Relaxed point defects in SbCuSe2 (Pnma)

Each is one defect in a periodic cell, named by the atoms that it adds and removes. Nearby atoms may have rearranged, and its site needn't be the most stable one. Unless it was free, the lattice is the bulk crystal's, which may come from another functional.

One Cu vacancy (Cu15Sb16Se32), relaxed in r2SCAN:
63
Lattice="6.3934 -7.983 0 12.7867 0 0 12.7867 -15.966 15.0795" pbc="T T T"
Sb 7.869 -7.025 0.893
Sb 7.869 -2.954 0.893
Sb 14.261 -6.93 1.012
Sb 14.261 -3.049 1.012
Se 10.39 -6.988 1.387
Se 10.39 -2.99 1.387
Se 16.807 -6.979 1.511
Se 4.02 -2.999 1.511
Cu 11.163 -8.95 2.564
Cu 17.556 -9.012 2.564
Cu 4.842 -4.989 2.591
Se 7.228 -4.989 2.635
Se 13.56 -8.968 2.675
Se 19.953 -8.994 2.675
Se 13.482 -4.989 2.667
Se 16.845 -12.972 4.819
Se 10.371 -8.957 4.849
Se 16.765 -9.004 4.849
Cu 14.454 -12.972 4.92
Cu 20.771 -12.972 4.88
Se 23.166 -12.972 4.852
Cu 7.976 -8.999 4.952
Cu 14.37 -8.963 4.952
Se 13.618 -10.983 6.034
Se 7.225 -6.978 6.034
Se 19.998 -10.995 6.068
Se 13.605 -6.967 6.068
Sb 17.439 -14.92 6.559
Sb 11.083 -10.967 6.567
Sb 17.439 -11.024 6.559
Sb 17.476 -6.994 6.567
Sb 14.499 -16.967 8.497
Sb 20.892 -16.961 8.497
Sb 14.518 -12.972 8.484
Sb 20.895 -12.972 8.482
Se 11.976 -12.972 8.995
Se 18.37 -16.966 9.056
Se 24.763 -16.962 9.056
Se 18.369 -12.972 9.056
Cu 24.001 -14.952 10.14
Cu 11.214 -10.993 10.14
Se 15.216 -14.962 10.213
Cu 17.614 -14.97 10.175
Se 21.605 -14.963 10.214
Se 8.819 -10.982 10.214
Se 15.216 -10.983 10.213
Cu 17.614 -10.975 10.175
Se 18.391 -18.949 12.412
Se 11.998 -14.979 12.412
Cu 20.779 -18.967 12.478
Se 24.776 -18.969 12.466
Cu 27.17 -18.976 12.482
Cu 14.386 -14.961 12.478
Se 18.383 -14.958 12.466
Cu 20.777 -14.952 12.482
Se 21.551 -20.955 13.599
Se 27.96 -20.955 13.587
Se 15.138 -16.969 13.565
Se 21.532 -16.959 13.565
Sb 17.727 -20.955 14.065
Sb 24.075 -20.955 14.23
Sb 24.034 -17.014 14.23
Sb 17.641 -16.914 14.23
